Relaxed crystal structures

AlBO3 (P-3m1), relaxed in r2SCAN:
{"group": "P-3m1", "cell": {"a": 8.276, "c": 4.284}, "sites": [["Al", "6g", 0.3339, 0, 0], ["B", "6i", 0.2286, 0.7714, 0.4212], ["O", "6i", 0.1421, 0.8579, 0.2513], ["O", "6i", 0.4334, 0.5666, 0.2882], ["O", "6i", 0.219, 0.781, 0.7464]]}
